Relaxed point defects in ZrTiMnAl3 (P63mc)

Each is one defect in a periodic cell, named by the atoms that it adds and removes. Nearby atoms may have rearranged, and its site needn't be the most stable one. Unless it was free, the lattice is the bulk crystal's, which may come from another functional.

One Zr vacancy (Al24Mn8Ti8Zr7, net moment 0.1 μB), relaxed in r2SCAN:
47
Lattice="5.2306 0 8.398 5.2306 0 -8.398 -5.2306 9.0602 0" pbc="T T T"
Al 3.897 0.737 -6.287
Al 2.588 2.998 -6.303
Al 1.29 5.296 -6.275
Al 0 7.525 -6.276
Ti 5.231 3.045 -4.754
Ti 2.63 7.598 -4.689
Mn 5.231 0.014 -4.201
Mn 2.625 4.515 -4.211
Zr 2.61 1.518 -3.69
Zr 0 6.017 -3.669
Al 5.231 1.526 -2.115
Al 1.292 3.765 -2.108
Al 3.935 3.758 -2.126
Al 6.526 3.758 -2.126
Al 2.608 6.056 -2.124
Al -1.317 8.293 -2.108
Al 1.317 8.293 -2.108
Al 3.903 8.299 -2.108
Ti 2.636 1.45 -0.504
Ti 7.825 1.45 -0.504
Ti 0 5.968 -0.492
Ti 5.231 5.97 -0.489
Mn 5.231 0.015 0.005
Mn 2.666 4.56 -0.003
Mn 7.795 4.56 -0.003
Mn 5.231 9.006 0.001
Zr 5.231 3.018 0.501
Zr -2.613 7.558 0.5
Zr 2.613 7.558 0.5
Al 1.333 0.737 2.111
Al 3.913 0.757 2.109
Al 6.548 0.757 2.109
Al 2.642 2.998 2.095
Al -1.308 5.31 2.107
Al 1.308 5.31 2.107
Al 3.941 5.296 2.123
Al 0 7.527 2.086
Ti 5.231 3.073 3.699
Ti 2.6 7.598 3.709
Mn 2.606 4.515 4.187
Mn 0 9.023 4.201
Zr 2.62 1.518 4.708
Zr 0 6.027 4.702
Al 5.231 1.526 6.273
Al 3.939 3.765 6.29
Al 2.623 6.056 6.274
Al 1.328 8.299 6.29

One Ti vacancy (Al24Mn8Ti7Zr8, net moment 0.5 μB), relaxed in r2SCAN:
47
Lattice="5.2306 0 8.398 5.2306 0 -8.398 -5.2306 9.0602 0" pbc="T T T"
Al 3.885 0.71 -6.31
Al 2.567 2.995 -6.297
Al 1.285 5.297 -6.313
Al 0 7.514 -6.324
Ti 2.618 7.595 -4.684
Mn 2.546 4.553 -4.171
Mn 0 8.975 -4.188
Zr 2.664 1.531 -3.693
Zr 0 6.011 -3.685
Al 2.611 6.051 -2.072
Al -1.322 8.288 -2.09
Al 1.322 8.288 -2.09
Al 3.908 8.294 -2.1
Al 5.231 1.507 -2.048
Al 1.288 3.752 -2.043
Al 3.922 3.758 -2.037
Al 6.539 3.758 -2.037
Ti 2.615 1.465 -0.488
Ti 7.846 1.465 -0.488
Ti 0 5.963 -0.456
Ti 5.231 5.956 -0.51
Mn 0 0.013 0.012
Mn -2.591 4.531 0.04
Mn 2.591 4.531 0.04
Mn 0 9.035 0.016
Zr 5.231 3.015 0.533
Zr -2.61 7.56 0.5
Zr 2.61 7.56 0.5
Zr 0 3.014 0.642
Al 1.346 0.71 2.088
Al 3.913 0.752 2.111
Al 6.548 0.752 2.111
Al 2.663 2.995 2.101
Al -1.323 5.337 2.118
Al 1.323 5.337 2.118
Al 3.946 5.297 2.085
Al 0 7.532 2.112
Ti 5.231 3.064 3.728
Ti 2.613 7.595 3.714
Mn 2.684 4.553 4.227
Mn 0 9.052 4.212
Zr 2.567 1.531 4.705
Zr 0 5.987 4.711
Al 5.231 1.524 6.308
Al 2.619 6.051 6.326
Al 1.323 8.294 6.298
Al 3.942 3.752 6.355

One Mn vacancy (Al24Mn7Ti8Zr8, net moment 3.3 μB), relaxed in r2SCAN:
47
Lattice="5.2306 0 8.398 5.2306 0 -8.398 -5.2306 9.0602 0" pbc="T T T"
Al 3.913 0.763 -6.386
Al 0 7.537 -6.364
Al 2.621 2.995 -6.304
Al 1.292 5.294 -6.295
Ti 5.231 3.053 -4.715
Ti 2.606 7.614 -4.707
Mn 2.599 4.516 -4.19
Mn 0 9.055 -4.248
Zr 2.602 1.505 -3.671
Zr 0 6.034 -3.698
Al 5.231 1.524 -2.126
Al 1.289 3.766 -2.093
Al 3.935 3.765 -2.109
Al 6.526 3.765 -2.109
Al 2.61 6.065 -2.113
Al -1.316 8.294 -2.106
Al 1.316 8.294 -2.106
Al 3.908 8.305 -2.036
Ti 2.694 1.478 -0.518
Ti 7.768 1.478 -0.518
Ti 0 5.988 -0.491
Ti 5.231 5.953 -0.51
Mn 5.231 0.016 0.008
Mn -2.608 4.551 0.009
Mn 2.608 4.551 0.009
Zr 5.231 3.015 0.507
Zr 0 3.069 0.513
Zr -2.592 7.527 0.531
Zr 2.592 7.527 0.531
Al 1.318 0.763 2.012
Al 3.91 0.761 2.121
Al 6.551 0.761 2.121
Al 2.609 2.995 2.094
Al -1.291 5.286 2.125
Al 1.291 5.286 2.125
Al 3.938 5.294 2.103
Al 0 7.536 2.116
Ti 5.231 3.09 3.703
Ti 2.624 7.614 3.691
Mn 2.632 4.516 4.208
Mn 5.231 -0.001 4.262
Zr 2.629 1.505 4.727
Zr 0 6.056 4.743
Al 3.941 3.766 6.305
Al 2.62 6.065 6.285
Al 5.231 1.52 6.382
Al 1.323 8.305 6.362

One Al vacancy (Al23Mn8Ti8Zr8, net moment 2 μB), relaxed in r2SCAN:
47
Lattice="5.2306 0 8.398 5.2306 0 -8.398 -5.2306 9.0602 0" pbc="T T T"
Mn 2.615 4.532 -8.391
Al 3.909 0.765 -6.303
Al 2.615 3.014 -6.292
Al 1.305 5.326 -6.302
Al 0.007 7.552 -6.306
Ti 5.144 3.09 -4.669
Ti 2.615 7.638 -4.699
Mn 5.251 0.014 -4.206
Mn 2.615 4.534 -4.174
Zr 2.615 1.502 -3.686
Zr 0.003 6.023 -3.696
Al 5.236 1.53 -2.101
Al 1.295 3.772 -2.068
Al 3.936 3.772 -2.068
Al 6.528 3.768 -2.095
Al 2.615 6.062 -2.068
Al -1.314 8.281 -2.111
Al 1.32 8.302 -2.084
Al 3.91 8.302 -2.084
Ti 2.615 1.396 -0.564
Ti 7.846 1.474 -0.495
Ti -0.01 5.984 -0.493
Ti 5.24 5.984 -0.493
Mn 0.025 0.035 0.015
Mn 5.205 0.035 0.015
Mn 2.615 4.475 0.058
Zr -0.031 3.035 0.532
Zr 5.262 3.035 0.532
Zr -2.615 7.596 0.511
Zr 2.615 7.566 0.517
Al 6.553 0.765 2.095
Al 1.342 0.902 2.096
Al 3.889 0.902 2.096
Al -1.305 5.326 2.096
Al 1.294 5.271 2.1
Al 3.937 5.271 2.1
Al -0.007 7.552 2.092
Ti 5.317 3.09 3.729
Ti 2.615 7.609 3.687
Mn 2.615 4.437 4.145
Mn 5.21 0.014 4.192
Zr 2.615 1.508 4.694
Zr -0.003 6.023 4.702
Al 5.226 1.53 6.297
Al 3.933 3.768 6.303
Al 2.615 6.05 6.281
Al 1.314 8.281 6.287
